Relaxed structures: Im-3m Li(110) on Fd-3m MgAl2O4(110)

11 cells of Li(110) on 2 of MgAl2O4(110), with [1-13] along [1-10]; the film is strained by −1.1% and −1.1% in the plane and +0.6% along its normal. The learned potential PET-MAD placed the film on the substrate, for up to three pairs of terminations. DFT then relaxed up to 6 Å on each side of the interface, with the rest of the substrate held and the rest of the film rigid, and the same atoms of each slab alone.

The interface (Al56Li55Mg28O112), relaxed in r2SCAN+rVV10:
251
Lattice="5.7005 0 0 0 16.1234 0 0 0 44.8" pbc="T T F"
O 3.697 4.549 6.944
O 3.697 12.611 6.944
O 2.929 1.198 7.149
O 2.929 9.26 7.149
Al 3.006 3.001 7.277
Al 3.006 11.063 7.277
Mg 2.95 5.984 8.143
Mg 2.95 14.045 8.143
O 1.476 2.97 8.207
Mg 5.477 4.125 8.196
O 1.476 11.032 8.207
Mg 5.477 12.187 8.196
Al 1.571 0.89 8.424
O 1.402 7.169 8.352
Al 1.571 8.952 8.424
O 1.402 15.23 8.352
O 4.378 7.204 8.46
O 4.378 15.265 8.46
Al 4.166 0.88 8.565
O 4.21 2.736 8.608
Al 4.166 8.942 8.565
O 4.21 10.797 8.608
O 0.067 0.906 9.484
O 0.067 8.968 9.484
Al 0.059 6.991 9.636
Al 0.059 15.053 9.636
O 2.78 1.151 9.766
O 2.78 9.212 9.766
Al 2.868 3.035 9.911
O 2.862 4.902 9.892
O 0.004 5.119 9.864
Al 2.868 11.097 9.911
O 2.862 12.964 9.892
O 0.004 13.181 9.864
Mg 0.008 1.99 11.148
Mg 0.008 10.051 11.148
O 1.563 3.14 11.206
Al 1.419 5.048 11.172
Al 4.286 5.063 11.185
O 1.259 6.923 11.177
O 4.456 6.942 11.197
O 1.563 11.202 11.206
Al 1.419 13.11 11.172
Al 4.286 13.125 11.185
O 1.259 14.985 11.177
O 4.456 15.004 11.197
O 4.139 3.13 11.257
Mg 2.849 7.974 11.251
O 4.139 11.191 11.257
Mg 2.849 16.036 11.251
O 2.85 4.93 12.46
O 0 5.147 12.46
O 2.85 12.992 12.46
O 0 13.209 12.46
Al 2.85 3.023 12.613
Al 0 7.054 12.613
Al 2.85 11.085 12.613
Al 0 15.116 12.613
O 0 0.899 12.766
O 2.85 1.116 12.766
O 0 8.961 12.766
O 2.85 9.178 12.766
Al 1.425 1.008 14.038
Al 4.275 1.008 14.038
O 1.578 2.915 14.038
O 4.122 2.915 14.038
Mg 0 4.031 14.038
Mg 2.85 6.046 14.038
O 1.272 7.162 14.038
O 4.429 7.162 14.038
Al 1.425 9.069 14.038
Al 4.275 9.069 14.038
O 1.578 10.976 14.038
O 4.122 10.976 14.038
Mg 0 12.093 14.038
Mg 2.85 14.108 14.038
O 1.272 15.224 14.038
O 4.429 15.224 14.038
O 0 0.899 15.31
O 2.85 1.116 15.31
O 0 8.961 15.31
O 2.85 9.178 15.31
Al 2.85 3.023 15.463
Al 0 7.054 15.463
Al 2.85 11.085 15.463
Al 0 15.116 15.463
O 2.85 4.93 15.616
O 0 5.147 15.616
O 2.85 12.992 15.616
O 0 13.209 15.616
Mg 2.85 0 16.888
Mg 0 2.015 16.888
O 1.578 3.131 16.888
O 4.122 3.131 16.888
Al 1.425 5.039 16.888
Al 4.275 5.039 16.888
O 1.272 6.946 16.888
O 4.429 6.946 16.888
Mg 2.85 8.062 16.888
Mg 0 10.077 16.888
O 1.578 11.193 16.888
O 4.122 11.193 16.888
Al 1.425 13.1 16.888
Al 4.275 13.1 16.888
O 1.272 15.007 16.888
O 4.429 15.007 16.888
O 2.85 4.93 18.16
O 0 5.147 18.16
O 2.85 12.992 18.16
O 0 13.209 18.16
Al 2.85 3.023 18.313
Al 0 7.054 18.313
Al 2.85 11.085 18.313
Al 0 15.116 18.313
O 0 0.899 18.466
O 2.85 1.116 18.466
O 0 8.961 18.466
O 2.85 9.178 18.466
Al 1.425 1.008 19.738
Al 4.275 1.008 19.738
O 1.578 2.915 19.738
O 4.122 2.915 19.738
Mg 0 4.031 19.738
Mg 2.85 6.046 19.738
O 1.272 7.162 19.738
O 4.429 7.162 19.738
Al 1.425 9.069 19.738
Al 4.275 9.069 19.738
O 1.578 10.976 19.738
O 4.122 10.976 19.738
Mg 0 12.093 19.738
Mg 2.85 14.108 19.738
O 1.272 15.224 19.738
O 4.429 15.224 19.738
O 0 0.899 21.01
O 2.85 1.116 21.01
O 0 8.961 21.01
O 2.85 9.178 21.01
Al 2.85 3.023 21.163
Al 0 7.054 21.163
Al 2.85 11.085 21.163
Al 0 15.116 21.163
O 2.85 4.93 21.317
O 0 5.147 21.317
O 2.85 12.992 21.317
O 0 13.209 21.317
Mg 2.85 7.993 22.526
Mg 5.699 2.012 22.6
O 1.573 3.135 22.577
O 4.123 3.132 22.576
Al 1.42 5.037 22.602
Al 4.279 5.036 22.601
O 1.254 6.932 22.6
O 4.446 6.932 22.6
Mg 5.699 10.08 22.593
O 1.57 11.199 22.559
O 4.126 11.2 22.565
Al 1.418 13.109 22.595
Al 4.277 13.11 22.597
O 1.255 15 22.597
O 4.44 15 22.589
Mg 2.847 16.081 22.565
O 2.85 4.931 23.869
O 5.698 5.114 23.922
Al 2.843 11.105 23.933
O 2.844 12.99 23.868
O 5.698 13.182 23.909
Al 2.849 3.033 23.971
O 2.853 9.185 24.036
O 2.833 1.124 24.104
Al 0.001 7.008 24.08
Al 5.691 15.086 24.068
O 5.691 0.912 24.218
O 5.699 8.98 24.221
Al 1.513 9.011 25.298
Al 4.188 9.021 25.298
O 1.546 10.909 25.336
Al 1.467 0.967 25.368
Al 4.205 0.952 25.354
O 1.577 2.88 25.402
O 4.129 2.858 25.383
O 1.315 7.211 25.41
O 4.398 7.221 25.414
O 4.123 10.937 25.356
O 4.353 15.25 25.378
O 1.294 15.264 25.417
Mg 2.864 6.037 25.506
Mg 2.816 14.073 25.529
Mg 5.693 4.002 25.587
Mg 5.696 12.063 25.555
O 2.857 9.19 26.622
O 2.852 1.103 26.727
Al 2.866 3.038 26.748
Al 2.82 11.054 26.679
Li 5.634 15.02 26.715
Li 0.002 7.074 26.811
O 2.971 4.793 26.991
O 2.688 12.777 27.003
Li 1.641 0.459 28.124
Li 4.097 0.815 28.196
Li 4.278 5.05 28.27
Li 1.706 5.177 28.26
Li 2.766 8.553 28.319
Li 1.333 12.924 28.277
Li 3.96 13.097 28.29
Li 0.231 2.775 28.507
Li 5.506 10.184 28.462
Li 0.732 7.565 30.299
Li 5.335 14.946 30.28
Li 3.034 3.12 30.392
Li 1.779 10.608 30.596
Li 2.695 0.25 30.844
Li 0.364 4.684 30.794
Li 3.405 6.304 30.824
Li 4.817 12.009 30.788
Li 0.006 1.595 30.915
Li 4.156 9.13 30.882
Li 2.184 13.568 30.913
Li 4.131 1.073 33.183
Li 1.54 2.539 33.183
Li 4.649 4.004 33.183
Li 2.058 5.47 33.183
Li 5.168 6.936 33.183
Li 2.576 8.402 33.183
Li 5.686 9.867 33.183
Li 3.095 11.333 33.183
Li 0.503 12.799 33.183
Li 3.613 14.265 33.183
Li 1.022 15.731 33.183
Li 2.582 0.332 35.609
Li 5.691 1.798 35.609
Li 3.1 3.264 35.609
Li 0.509 4.73 35.609
Li 3.618 6.196 35.609
Li 1.027 7.661 35.609
Li 4.136 9.127 35.609
Li 1.545 10.593 35.609
Li 4.655 12.059 35.609
Li 2.063 13.524 35.609
Li 5.173 14.99 35.609
Li 4.133 1.072 37.981
Li 1.542 2.537 37.981
Li 4.651 4.003 37.981
Li 2.06 5.469 37.981
Li 5.169 6.935 37.981
Li 2.578 8.4 37.981
Li 5.687 9.866 37.981
Li 3.096 11.332 37.981
Li 0.505 12.798 37.981
Li 3.615 14.264 37.981
Li 1.023 15.729 37.981

The strained slab of Im-3m Li(110) alone (Li55), relaxed in r2SCAN+rVV10:
55
Lattice="5.7005 0 0 0 16.1234 0 0 0 23.04" pbc="T T F"
Li 4.029 1.108 6.725
Li 1.437 2.574 6.725
Li 4.547 4.039 6.725
Li 1.956 5.505 6.725
Li 5.065 6.971 6.725
Li 2.474 8.437 6.725
Li 5.583 9.902 6.725
Li 2.992 11.368 6.725
Li 0.401 12.834 6.725
Li 3.51 14.3 6.725
Li 0.919 15.765 6.725
Li 2.476 0.371 9.095
Li 5.586 1.837 9.095
Li 2.995 3.303 9.095
Li 0.404 4.769 9.095
Li 3.513 6.234 9.095
Li 0.922 7.7 9.095
Li 4.031 9.166 9.095
Li 1.44 10.632 9.095
Li 4.549 12.097 9.095
Li 1.958 13.563 9.095
Li 5.067 15.029 9.095
Li 4.027 1.108 11.517
Li 1.436 2.574 11.517
Li 4.546 4.039 11.517
Li 1.955 5.505 11.517
Li 5.064 6.971 11.517
Li 2.473 8.437 11.517
Li 5.582 9.902 11.517
Li 2.991 11.368 11.517
Li 0.4 12.834 11.517
Li 3.509 14.3 11.517
Li 0.918 15.765 11.517
Li 2.478 0.367 13.943
Li 5.588 1.833 13.943
Li 2.996 3.299 13.943
Li 0.405 4.765 13.943
Li 3.515 6.23 13.943
Li 0.924 7.696 13.943
Li 4.033 9.162 13.943
Li 1.442 10.628 13.943
Li 4.551 12.093 13.943
Li 1.96 13.559 13.943
Li 5.069 15.025 13.943
Li 4.029 1.107 16.315
Li 1.438 2.572 16.315
Li 4.547 4.038 16.315
Li 1.956 5.504 16.315
Li 5.066 6.97 16.315
Li 2.474 8.435 16.315
Li 5.584 9.901 16.315
Li 2.993 11.367 16.315
Li 0.402 12.833 16.315
Li 3.511 14.298 16.315
Li 0.92 15.764 16.315
